Relaxed structures from a DFT study of H at the Σ5 (001) twist grain boundary in fcc Cu

They can include metastable forms and reference structures, such as a clean host or a free molecule. Learned potentials proposed many of the starting structures, and made any amorphous part.

A periodic cell (Cu150H), relaxed in r2SCAN with the first 20 atoms held:
151
Lattice="5.6536 5.6536 0 -5.6536 5.6536 0 -2.8221 -0.5261 27.4167" pbc="T T T"
Cu 0.778 2.521 0.184
Cu -0.217 4.824 0.183
Cu -3.695 6.005 0.18
Cu 1.959 6.004 0.18
Cu -1.391 6.999 0.187
Cu 4.263 6.999 0.187
Cu 0.778 8.175 0.184
Cu -0.217 10.479 0.183
Cu -1.39 2.632 25.441
Cu -3.695 3.625 25.447
Cu -5.87 4.803 25.442
Cu -0.216 4.804 25.442
Cu -4.876 7.107 25.445
Cu 0.778 7.106 25.445
Cu -1.39 8.286 25.441
Cu -3.695 9.279 25.447
Cu -2.543 0.307 25.665
Cu -2.543 5.96 25.665
Cu -5.37 3.142 27.379
Cu 0.284 3.142 27.379
Cu -0.875 3.115 1.921
Cu -4.216 4.226 1.918
Cu 1.437 4.226 1.918
Cu -1.989 5.342 1.919
Cu 3.664 5.342 1.918
Cu -3.101 7.651 1.921
Cu 2.552 7.652 1.921
Cu -0.875 8.768 1.921
Cu 0.283 0.843 1.982
Cu 0.283 6.497 1.982
Cu -1.422 1.406 3.721
Cu 0.847 2.546 3.723
Cu -2.546 3.667 3.733
Cu 3.107 3.668 3.732
Cu -0.285 4.79 3.721
Cu -3.669 5.928 3.722
Cu 1.985 5.928 3.722
Cu -1.422 7.06 3.723
Cu 0.847 8.2 3.723
Cu -0.285 10.444 3.72
Cu 0.278 0.837 5.504
Cu -0.85 3.099 5.515
Cu -4.244 4.234 5.515
Cu 1.41 4.233 5.515
Cu -1.979 5.359 5.514
Cu 3.675 5.359 5.515
Cu 0.28 6.491 5.503
Cu -3.113 7.623 5.513
Cu 2.541 7.622 5.513
Cu -0.85 8.754 5.514
Cu -1.416 1.397 7.3
Cu 0.844 2.531 7.298
Cu -2.547 3.663 7.299
Cu -0.285 4.795 7.307
Cu -3.681 5.927 7.297
Cu 1.974 5.924 7.3
Cu -1.415 7.052 7.297
Cu 0.845 8.187 7.297
Cu -2.546 9.316 7.3
Cu -0.285 10.448 7.31
Cu -0.853 3.089 9.087
Cu -4.236 4.227 9.089
Cu 1.415 4.221 9.092
Cu -1.993 5.361 9.088
Cu 3.663 5.355 9.093
Cu -5.374 6.494 9.093
Cu 0.283 6.493 9.089
Cu -3.113 7.619 9.082
Cu 2.54 7.617 9.079
Cu -0.852 8.738 9.088
Cu -5.941 4.784 10.832
Cu -0.292 4.793 10.826
Cu -1.446 1.41 10.889
Cu 0.859 2.515 10.895
Cu -2.556 3.641 10.889
Cu -3.669 5.95 10.898
Cu 1.986 5.937 10.897
Cu -1.436 7.057 10.895
Cu 0.871 8.168 10.884
Cu -2.555 9.281 10.894
Cu -0.796 3.134 12.631
Cu -4.261 4.284 12.622
Cu 1.375 4.27 12.626
Cu -1.968 5.298 12.643
Cu 3.666 5.253 12.634
Cu 0.227 6.448 12.634
Cu -5.425 6.471 12.633
Cu -0.767 8.737 12.636
Cu -3.139 1.999 12.845
Cu -3.11 7.631 12.861
H -1.101 0.412 13.858
Cu -5.899 4.78 14.61
Cu -0.282 4.833 14.58
Cu -1.438 2.555 14.827
Cu -3.608 3.683 14.802
Cu 2.049 3.698 14.803
Cu -2.614 5.984 14.804
Cu 3.034 6.009 14.808
Cu -4.77 7.188 14.806
Cu 0.853 7.174 14.789
Cu -1.451 8.159 14.811
Cu 0.278 3.173 16.547
Cu -4.264 5.395 16.543
Cu 1.388 5.403 16.535
Cu -0.842 6.508 16.54
Cu 0.268 8.818 16.542
Cu -0.835 0.87 16.567
Cu -3.115 2.013 16.604
Cu -1.958 4.288 16.552
Cu -3.111 7.665 16.608
Cu -1.962 9.936 16.554
Cu -2.548 0.309 18.341
Cu -1.407 2.582 18.346
Cu -3.678 3.711 18.344
Cu 1.975 3.716 18.345
Cu -2.544 5.959 18.343
Cu -4.811 7.1 18.346
Cu 0.835 7.1 18.341
Cu -1.407 8.228 18.345
Cu -5.936 4.835 18.351
Cu -0.279 4.84 18.353
Cu -0.851 0.879 20.128
Cu -3.112 2.008 20.119
Cu -5.371 3.139 20.139
Cu 0.284 3.139 20.14
Cu -1.977 4.269 20.13
Cu -4.241 5.399 20.128
Cu 1.412 5.402 20.13
Cu -0.851 6.532 20.132
Cu -3.111 7.662 20.121
Cu -1.978 9.922 20.127
Cu -2.545 0.31 21.905
Cu -1.423 2.569 21.915
Cu -3.666 3.701 21.914
Cu -5.937 4.84 21.916
Cu -0.283 4.839 21.917
Cu -2.547 5.963 21.905
Cu -4.805 7.086 21.914
Cu 0.849 7.087 21.914
Cu -1.422 8.223 21.915
Cu -3.666 9.355 21.914
Cu -5.369 3.133 23.65
Cu 0.284 3.132 23.649
Cu -3.101 1.977 23.712
Cu -1.989 4.288 23.712
Cu -4.215 5.403 23.713
Cu 1.439 5.404 23.713
Cu -6.526 6.515 23.711
Cu -0.873 6.516 23.709
Cu -3.101 7.632 23.712
Cu -1.989 9.942 23.712

A periodic cell (Cu150H), relaxed in r2SCAN with the first 20 atoms held:
151
Lattice="5.6536 5.6536 0 -5.6536 5.6536 0 -2.8221 -0.5261 27.4167" pbc="T T T"
Cu 0.778 2.521 0.184
Cu -0.217 4.824 0.183
Cu -3.695 6.005 0.18
Cu 1.959 6.004 0.18
Cu -1.391 6.999 0.187
Cu 4.263 6.999 0.187
Cu 0.778 8.175 0.184
Cu -0.217 10.479 0.183
Cu -1.39 2.632 25.441
Cu -3.695 3.625 25.447
Cu -5.87 4.803 25.442
Cu -0.216 4.804 25.442
Cu -4.876 7.107 25.445
Cu 0.778 7.106 25.445
Cu -1.39 8.286 25.441
Cu -3.695 9.279 25.447
Cu -2.543 0.307 25.665
Cu -2.543 5.96 25.665
Cu -5.37 3.142 27.379
Cu 0.284 3.142 27.379
Cu -0.879 3.118 1.92
Cu -4.221 4.23 1.919
Cu 1.433 4.23 1.918
Cu -1.994 5.346 1.919
Cu 3.66 5.346 1.919
Cu -3.105 7.655 1.921
Cu 2.548 7.656 1.92
Cu -0.878 8.772 1.92
Cu 0.28 0.847 1.982
Cu 0.28 6.501 1.982
Cu -1.429 1.413 3.722
Cu 0.839 2.553 3.722
Cu -2.553 3.675 3.732
Cu 3.1 3.675 3.731
Cu -0.293 4.798 3.72
Cu -3.676 5.935 3.723
Cu 1.978 5.935 3.722
Cu -1.43 7.067 3.721
Cu 0.839 8.206 3.723
Cu -0.293 10.452 3.721
Cu 0.269 0.849 5.504
Cu -0.86 3.111 5.514
Cu -4.254 4.245 5.514
Cu 1.4 4.244 5.514
Cu -1.989 5.37 5.515
Cu 3.663 5.37 5.516
Cu 0.268 6.502 5.503
Cu -3.124 7.634 5.512
Cu 2.53 7.633 5.512
Cu -0.861 8.763 5.514
Cu -1.43 1.412 7.297
Cu 0.83 2.547 7.3
Cu -2.561 3.676 7.299
Cu -0.298 4.809 7.309
Cu -3.693 5.94 7.298
Cu 1.957 5.94 7.297
Cu -1.429 7.067 7.298
Cu 0.831 8.2 7.296
Cu -2.56 9.33 7.302
Cu -0.299 10.461 7.306
Cu -0.874 3.104 9.088
Cu -4.253 4.242 9.089
Cu 1.398 4.246 9.091
Cu -2.005 5.376 9.089
Cu 3.644 5.377 9.089
Cu -5.391 6.508 9.088
Cu 0.261 6.516 9.094
Cu -3.129 7.635 9.082
Cu 2.52 7.632 9.081
Cu -0.866 8.758 9.088
Cu -5.96 4.808 10.829
Cu -0.308 4.812 10.834
Cu -1.467 1.422 10.892
Cu 0.837 2.534 10.872
Cu -2.582 3.657 10.886
Cu -3.688 5.963 10.895
Cu 1.957 5.963 10.903
Cu -1.459 7.085 10.898
Cu 0.853 8.194 10.898
Cu -2.576 9.314 10.885
Cu -0.85 3.138 12.616
Cu -4.28 4.315 12.637
Cu 1.35 4.321 12.633
Cu -1.979 5.307 12.642
Cu 3.661 5.303 12.64
Cu -5.483 6.469 12.635
Cu -0.797 8.802 12.634
Cu 0.185 6.499 12.652
Cu -3.077 7.601 12.833
Cu -3.13 1.984 12.864
H 1.29 2.799 13.591
Cu -5.934 4.817 14.582
Cu -0.3 4.845 14.599
Cu -1.44 2.507 14.813
Cu -3.604 3.677 14.8
Cu 2.093 3.696 14.811
Cu -2.587 5.97 14.82
Cu 3.078 5.987 14.814
Cu -4.778 7.132 14.809
Cu 0.898 7.137 14.808
Cu -1.39 8.133 14.81
Cu -0.822 0.851 16.544
Cu -1.946 4.265 16.55
Cu -4.256 5.379 16.542
Cu 1.409 5.377 16.542
Cu 0.292 8.8 16.545
Cu -1.933 9.919 16.546
Cu -3.1 2.001 16.612
Cu 0.285 3.155 16.55
Cu -0.82 6.494 16.555
Cu -3.091 7.65 16.607
Cu -2.528 0.295 18.341
Cu -1.395 2.565 18.348
Cu -3.667 3.702 18.346
Cu 1.991 3.701 18.341
Cu -2.534 5.946 18.343
Cu -4.802 7.086 18.342
Cu 0.853 7.083 18.346
Cu -1.39 8.218 18.346
Cu -5.924 4.823 18.352
Cu -0.269 4.823 18.355
Cu -0.84 0.869 20.13
Cu -3.102 1.998 20.122
Cu -5.36 3.128 20.141
Cu 0.294 3.128 20.138
Cu -1.968 4.258 20.13
Cu -4.232 5.39 20.13
Cu 1.425 5.389 20.128
Cu -0.841 6.521 20.131
Cu -3.101 7.651 20.118
Cu -1.967 9.912 20.129
Cu -2.539 0.302 21.904
Cu -1.415 2.562 21.914
Cu -3.659 3.694 21.915
Cu -5.93 4.832 21.916
Cu -0.275 4.832 21.916
Cu -2.539 5.957 21.905
Cu -4.797 7.08 21.915
Cu 0.855 7.079 21.915
Cu -1.417 8.216 21.915
Cu -3.659 9.347 21.915
Cu -5.366 3.128 23.649
Cu 0.288 3.128 23.65
Cu -3.097 1.974 23.712
Cu -1.985 4.284 23.711
Cu -4.211 5.4 23.714
Cu 1.442 5.4 23.714
Cu -6.523 6.512 23.71
Cu -0.869 6.511 23.71
Cu -3.097 7.627 23.713
Cu -1.986 9.938 23.712

A periodic cell (Cu150H), relaxed in r2SCAN with the first 20 atoms held:
151
Lattice="5.6536 5.6536 0 -5.6536 5.6536 0 -2.8221 -0.5261 27.4167" pbc="T T T"
Cu 0.778 2.521 0.184
Cu -0.217 4.824 0.183
Cu -3.695 6.005 0.18
Cu 1.959 6.004 0.18
Cu -1.391 6.999 0.187
Cu 4.263 6.999 0.187
Cu 0.778 8.175 0.184
Cu -0.217 10.479 0.183
Cu -1.39 2.632 25.441
Cu -3.695 3.625 25.447
Cu -5.87 4.803 25.442
Cu -0.216 4.804 25.442
Cu -4.876 7.107 25.445
Cu 0.778 7.106 25.445
Cu -1.39 8.286 25.441
Cu -3.695 9.279 25.447
Cu -2.543 0.307 25.665
Cu -2.543 5.96 25.665
Cu -5.37 3.142 27.379
Cu 0.284 3.142 27.379
Cu -0.871 3.118 1.921
Cu -4.212 4.229 1.917
Cu 1.441 4.23 1.917
Cu -1.986 5.345 1.918
Cu 3.668 5.346 1.919
Cu -3.097 7.655 1.92
Cu 2.556 7.655 1.921
Cu -0.87 8.772 1.921
Cu 0.287 0.847 1.982
Cu 0.287 6.5 1.982
Cu -1.414 1.413 3.723
Cu 0.855 2.553 3.721
Cu -2.538 3.675 3.732
Cu 3.115 3.675 3.732
Cu -0.277 4.797 3.72
Cu -3.661 5.935 3.721
Cu 1.993 5.935 3.722
Cu -1.415 7.067 3.722
Cu 0.854 8.206 3.722
Cu -0.277 10.451 3.721
Cu 0.292 0.848 5.503
Cu -0.837 3.11 5.514
Cu -4.231 4.244 5.515
Cu 1.422 4.244 5.515
Cu -1.967 5.37 5.514
Cu 3.687 5.369 5.514
Cu 0.29 6.501 5.504
Cu -3.102 7.633 5.512
Cu 2.552 7.634 5.511
Cu -0.838 8.763 5.515
Cu -1.4 1.412 7.295
Cu 0.859 2.545 7.298
Cu -2.528 3.675 7.299
Cu -0.269 4.807 7.309
Cu -3.664 5.94 7.299
Cu 1.99 5.94 7.296
Cu -1.4 7.066 7.299
Cu 0.86 8.2 7.297
Cu -2.532 9.33 7.3
Cu -0.268 10.463 7.306
Cu -3.091 1.985 9.081
Cu -0.832 3.1 9.093
Cu -4.215 4.241 9.089
Cu 1.433 4.241 9.089
Cu -1.969 5.372 9.09
Cu 3.681 5.375 9.088
Cu -5.358 6.511 9.09
Cu 0.304 6.512 9.088
Cu -3.096 7.635 9.082
Cu -0.833 8.762 9.087
Cu -5.922 4.81 10.83
Cu -0.266 4.807 10.834
Cu -1.425 1.425 10.9
Cu 0.886 2.534 10.896
Cu -2.528 3.656 10.903
Cu -3.648 5.959 10.886
Cu 2.01 5.961 10.886
Cu -1.407 7.085 10.872
Cu 0.896 8.197 10.891
Cu -2.537 9.309 10.893
Cu -4.237 4.316 12.636
Cu 1.403 4.311 12.636
Cu -1.925 5.3 12.638
Cu 3.703 5.303 12.641
Cu -5.429 6.471 12.634
Cu 0.281 6.482 12.616
Cu -0.741 8.805 12.635
Cu -0.756 3.122 12.652
Cu -3.152 7.68 12.833
Cu -3.096 1.99 12.863
H -1.859 6.834 13.589
Cu -5.944 4.825 14.581
Cu -0.27 4.797 14.597
Cu -1.472 2.513 14.811
Cu -3.647 3.663 14.813
Cu 2.019 3.68 14.818
Cu -2.665 5.952 14.812
Cu 3.036 5.973 14.8
Cu 0.867 7.143 14.807
Cu -4.838 7.171 14.804
Cu -1.451 8.167 14.812
Cu -0.861 0.849 16.544
Cu -1.98 4.271 16.544
Cu -4.292 5.383 16.543
Cu 1.376 5.384 16.547
Cu -0.854 6.494 16.549
Cu 0.252 8.797 16.543
Cu -1.968 9.923 16.542
Cu -3.126 1.994 16.611
Cu 0.251 3.155 16.553
Cu -3.136 7.652 16.606
Cu -1.423 2.568 18.346
Cu -3.696 3.7 18.342
Cu 1.963 3.702 18.344
Cu -2.562 5.948 18.339
Cu 3.097 5.946 18.344
Cu -4.833 7.087 18.346
Cu 0.826 7.085 18.347
Cu -1.422 8.218 18.341
Cu -5.951 4.825 18.351
Cu -0.298 4.824 18.354
Cu -0.863 0.869 20.131
Cu -3.122 1.997 20.121
Cu -5.382 3.129 20.138
Cu 0.273 3.13 20.14
Cu -1.991 4.259 20.127
Cu -4.253 5.39 20.128
Cu 1.401 5.39 20.13
Cu -0.862 6.522 20.128
Cu -3.123 7.651 20.117
Cu -1.988 9.911 20.13
Cu -2.554 0.302 21.905
Cu -1.43 2.563 21.915
Cu -3.674 3.694 21.914
Cu -5.944 4.833 21.915
Cu -0.292 4.833 21.915
Cu -2.554 5.957 21.905
Cu -4.812 7.08 21.914
Cu 0.84 7.08 21.914
Cu -1.43 8.215 21.915
Cu -3.673 9.347 21.914
Cu -5.374 3.129 23.649
Cu 0.28 3.129 23.649
Cu -3.105 1.974 23.712
Cu -1.993 4.284 23.712
Cu -4.219 5.4 23.713
Cu 1.434 5.399 23.712
Cu -6.53 6.512 23.71
Cu -0.877 6.512 23.711
Cu -3.105 7.627 23.713
Cu -1.993 9.938 23.712

A periodic cell (Cu150H), relaxed in r2SCAN with the first 20 atoms held:
151
Lattice="5.6536 5.6536 0 -5.6536 5.6536 0 -2.8221 -0.5261 27.4167" pbc="T T T"
Cu 0.778 2.521 0.184
Cu -0.217 4.824 0.183
Cu -3.695 6.005 0.18
Cu 1.959 6.004 0.18
Cu -1.391 6.999 0.187
Cu 4.263 6.999 0.187
Cu 0.778 8.175 0.184
Cu -0.217 10.479 0.183
Cu -1.39 2.632 25.441
Cu -3.695 3.625 25.447
Cu -5.87 4.803 25.442
Cu -0.216 4.804 25.442
Cu -4.876 7.107 25.445
Cu 0.778 7.106 25.445
Cu -1.39 8.286 25.441
Cu -3.695 9.279 25.447
Cu -2.543 0.307 25.665
Cu -2.543 5.96 25.665
Cu -5.37 3.142 27.379
Cu 0.284 3.142 27.379
Cu -0.874 3.122 1.921
Cu -4.217 4.233 1.918
Cu 1.436 4.233 1.919
Cu -1.99 5.349 1.919
Cu 3.663 5.349 1.919
Cu -3.102 7.659 1.92
Cu 2.552 7.659 1.92
Cu -0.875 8.776 1.92
Cu 0.283 0.851 1.983
Cu 0.283 6.504 1.983
Cu -1.423 1.42 3.722
Cu 0.846 2.559 3.723
Cu -2.546 3.682 3.732
Cu 3.107 3.682 3.732
Cu -0.286 4.805 3.722
Cu -3.668 5.943 3.722
Cu 1.985 5.943 3.723
Cu -1.422 7.075 3.722
Cu 0.846 8.213 3.721
Cu -0.285 10.458 3.72
Cu 0.279 0.858 5.504
Cu -0.851 3.12 5.514
Cu -4.244 4.255 5.514
Cu 1.411 4.254 5.514
Cu -1.979 5.381 5.515
Cu 3.675 5.38 5.514
Cu 0.279 6.513 5.504
Cu -3.113 7.644 5.513
Cu 2.54 7.645 5.513
Cu -0.849 8.775 5.514
Cu -1.417 1.425 7.297
Cu 0.843 2.56 7.297
Cu -2.547 3.692 7.301
Cu -0.284 4.821 7.307
Cu -3.68 5.954 7.298
Cu 1.974 5.953 7.297
Cu -1.416 7.08 7.298
Cu 0.844 8.215 7.299
Cu -2.546 9.343 7.3
Cu -0.284 10.476 7.311
Cu -0.856 3.123 9.088
Cu -4.237 4.262 9.093
Cu 1.418 4.256 9.088
Cu -1.989 5.396 9.091
Cu 3.662 5.39 9.089
Cu -5.375 6.532 9.089
Cu 0.281 6.527 9.087
Cu -3.114 7.651 9.082
Cu 2.54 7.652 9.079
Cu -0.852 8.775 9.092
Cu -5.943 4.835 10.831
Cu -0.285 4.825 10.826
Cu -1.446 1.45 10.886
Cu 0.862 2.562 10.893
Cu -2.561 3.681 10.895
Cu -3.672 5.991 10.895
Cu 1.98 5.977 10.89
Cu -1.433 7.102 10.896
Cu 0.872 8.208 10.888
Cu -2.559 9.322 10.896
Cu -0.801 3.172 12.633
Cu 1.389 4.319 12.638
Cu -4.244 4.365 12.628
Cu -1.955 5.346 12.63
Cu 3.682 5.334 12.626
Cu -5.46 6.537 12.636
Cu 0.221 6.486 12.633
Cu -0.801 8.803 12.63
Cu -3.089 1.975 12.846
Cu -3.116 7.649 12.862
H -5.129 3.569 13.864
Cu -0.288 4.81 14.58
Cu -5.977 4.863 14.61
Cu -1.425 2.476 14.794
Cu -3.6 3.643 14.807
Cu 2.049 3.667 14.802
Cu -2.614 5.955 14.804
Cu 3.044 5.967 14.804
Cu -4.774 7.145 14.806
Cu 0.868 7.093 14.823
Cu -1.454 8.117 14.811
Cu -0.835 0.831 16.543
Cu 0.275 3.142 16.539
Cu -1.957 4.248 16.537
Cu -0.844 6.477 16.547
Cu -1.958 9.909 16.546
Cu -3.109 1.983 16.605
Cu -4.261 5.368 16.551
Cu 1.39 5.362 16.551
Cu -3.113 7.639 16.608
Cu 0.268 8.781 16.567
Cu -1.403 2.551 18.34
Cu -3.674 3.687 18.343
Cu 1.976 3.69 18.346
Cu -2.543 5.934 18.342
Cu 3.11 5.938 18.343
Cu -4.815 7.077 18.345
Cu 0.839 7.069 18.346
Cu -1.41 8.206 18.346
Cu -5.936 4.814 18.352
Cu -0.286 4.808 18.353
Cu -0.85 0.86 20.13
Cu -3.111 1.989 20.119
Cu -5.37 3.119 20.137
Cu 0.283 3.12 20.141
Cu -1.977 4.247 20.129
Cu -4.241 5.381 20.127
Cu 1.412 5.38 20.131
Cu -0.851 6.513 20.13
Cu -3.112 7.642 20.121
Cu -1.977 9.904 20.129
Cu -2.546 0.296 21.904
Cu -1.423 2.555 21.915
Cu -3.666 3.687 21.915
Cu -5.936 4.826 21.916
Cu -0.284 4.827 21.917
Cu -2.546 5.949 21.904
Cu -4.805 7.073 21.915
Cu 0.849 7.074 21.915
Cu -1.422 8.21 21.915
Cu -3.666 9.341 21.915
Cu -5.369 3.125 23.65
Cu 0.284 3.126 23.649
Cu -3.101 1.971 23.713
Cu -1.99 4.281 23.711
Cu -4.215 5.397 23.713
Cu 1.439 5.397 23.713
Cu -6.527 6.508 23.711
Cu -0.873 6.509 23.71
Cu -3.1 7.624 23.712
Cu -1.989 9.935 23.711

A periodic cell (Cu150H), relaxed in r2SCAN with the first 20 atoms held:
151
Lattice="5.6536 5.6536 0 -5.6536 5.6536 0 -2.8221 -0.5261 27.4167" pbc="T T T"
Cu 0.778 2.521 0.184
Cu -0.217 4.824 0.183
Cu -3.695 6.005 0.18
Cu 1.959 6.004 0.18
Cu -1.391 6.999 0.187
Cu 4.263 6.999 0.187
Cu 0.778 8.175 0.184
Cu -0.217 10.479 0.183
Cu -1.39 2.632 25.441
Cu -3.695 3.625 25.447
Cu -5.87 4.803 25.442
Cu -0.216 4.804 25.442
Cu -4.876 7.107 25.445
Cu 0.778 7.106 25.445
Cu -1.39 8.286 25.441
Cu -3.695 9.279 25.447
Cu -2.543 0.307 25.665
Cu -2.543 5.96 25.665
Cu -5.37 3.142 27.379
Cu 0.284 3.142 27.379
Cu -0.878 3.118 1.92
Cu -4.22 4.229 1.919
Cu 1.433 4.23 1.919
Cu -1.993 5.345 1.919
Cu 3.66 5.346 1.919
Cu -3.105 7.655 1.921
Cu 2.548 7.655 1.921
Cu -0.878 8.772 1.92
Cu 0.28 0.847 1.982
Cu 0.28 6.5 1.983
Cu -1.429 1.413 3.721
Cu 0.839 2.552 3.722
Cu -2.553 3.674 3.732
Cu 3.101 3.674 3.732
Cu -0.292 4.797 3.722
Cu -3.676 5.935 3.722
Cu 1.978 5.934 3.724
Cu -1.429 7.067 3.723
Cu 0.84 8.206 3.722
Cu -0.292 10.451 3.72
Cu 0.268 0.847 5.503
Cu -0.86 3.109 5.515
Cu -4.254 4.243 5.514
Cu 1.4 4.242 5.514
Cu -1.99 5.369 5.515
Cu 3.665 5.37 5.515
Cu 0.269 6.501 5.503
Cu -3.125 7.632 5.513
Cu 2.53 7.633 5.513
Cu -0.859 8.764 5.514
Cu -1.43 1.412 7.298
Cu 0.828 2.544 7.3
Cu -2.56 3.675 7.301
Cu -0.297 4.808 7.307
Cu -3.695 5.939 7.299
Cu 1.96 5.938 7.297
Cu -1.429 7.066 7.297
Cu 0.832 8.199 7.297
Cu -2.559 9.329 7.298
Cu -0.298 10.462 7.31
Cu -0.873 3.103 9.092
Cu -4.254 4.242 9.092
Cu 1.398 4.238 9.088
Cu -2.004 5.375 9.086
Cu 3.644 5.373 9.088
Cu -5.393 6.511 9.094
Cu 0.267 6.513 9.09
Cu -3.13 7.633 9.079
Cu 2.524 7.633 9.082
Cu -0.867 8.756 9.09
Cu -5.967 4.807 10.833
Cu -0.303 4.811 10.826
Cu -1.47 1.423 10.896
Cu 0.842 2.532 10.896
Cu -2.579 3.663 10.894
Cu -3.685 5.966 10.889
Cu 1.96 5.957 10.894
Cu -1.454 7.077 10.891
Cu 0.856 8.191 10.897
Cu -2.581 9.304 10.884
Cu -0.823 3.143 12.628
Cu -4.279 4.296 12.631
Cu 1.349 4.293 12.63
Cu -1.962 5.316 12.633
Cu 3.635 5.287 12.638
Cu -5.498 6.505 12.633
Cu 0.204 6.487 12.642
Cu -0.81 8.781 12.624
Cu -3.099 7.665 12.846
Cu -3.122 1.983 12.862
H -4.683 5.631 13.867
Cu -5.981 4.783 14.608
Cu -0.274 4.818 14.58
Cu -1.415 2.495 14.808
Cu -3.577 3.657 14.809
Cu 2.067 3.689 14.79
Cu -2.553 5.978 14.824
Cu 3.053 5.991 14.809
Cu -4.758 7.163 14.804
Cu 0.873 7.156 14.801
Cu -1.428 8.15 14.805
Cu 0.295 3.153 16.535
Cu -1.937 4.264 16.548
Cu 1.398 5.384 16.539
Cu 0.285 8.803 16.546
Cu -1.944 9.927 16.543
Cu -0.826 0.849 16.553
Cu -3.099 1.997 16.609
Cu -4.241 5.377 16.566
Cu -0.822 6.499 16.552
Cu -3.097 7.655 16.604
Cu -2.536 0.295 18.344
Cu -1.391 2.566 18.344
Cu -3.665 3.697 18.346
Cu 1.99 3.704 18.341
Cu -2.528 5.949 18.345
Cu -4.802 7.09 18.343
Cu 0.849 7.086 18.346
Cu -1.397 8.22 18.345
Cu -5.926 4.825 18.352
Cu -0.267 4.822 18.353
Cu -0.84 0.869 20.128
Cu -3.102 1.998 20.121
Cu -5.362 3.13 20.139
Cu 0.295 3.13 20.14
Cu -1.968 4.258 20.129
Cu -4.231 5.391 20.128
Cu 1.421 5.39 20.132
Cu -0.84 6.521 20.131
Cu -3.103 7.652 20.119
Cu -1.969 9.913 20.13
Cu -2.538 0.303 21.905
Cu -1.415 2.562 21.914
Cu -3.66 3.695 21.914
Cu -5.93 4.833 21.916
Cu -0.277 4.832 21.917
Cu -2.54 5.957 21.905
Cu -4.798 7.079 21.915
Cu 0.856 7.08 21.915
Cu -1.416 8.216 21.914
Cu -3.659 9.348 21.915
Cu -5.366 3.129 23.65
Cu 0.287 3.128 23.65
Cu -3.097 1.974 23.712
Cu -1.986 4.284 23.711
Cu -4.211 5.4 23.714
Cu 1.442 5.4 23.712
Cu -6.523 6.512 23.711
Cu -0.869 6.512 23.71
Cu -3.097 7.628 23.712
Cu -1.986 9.938 23.712
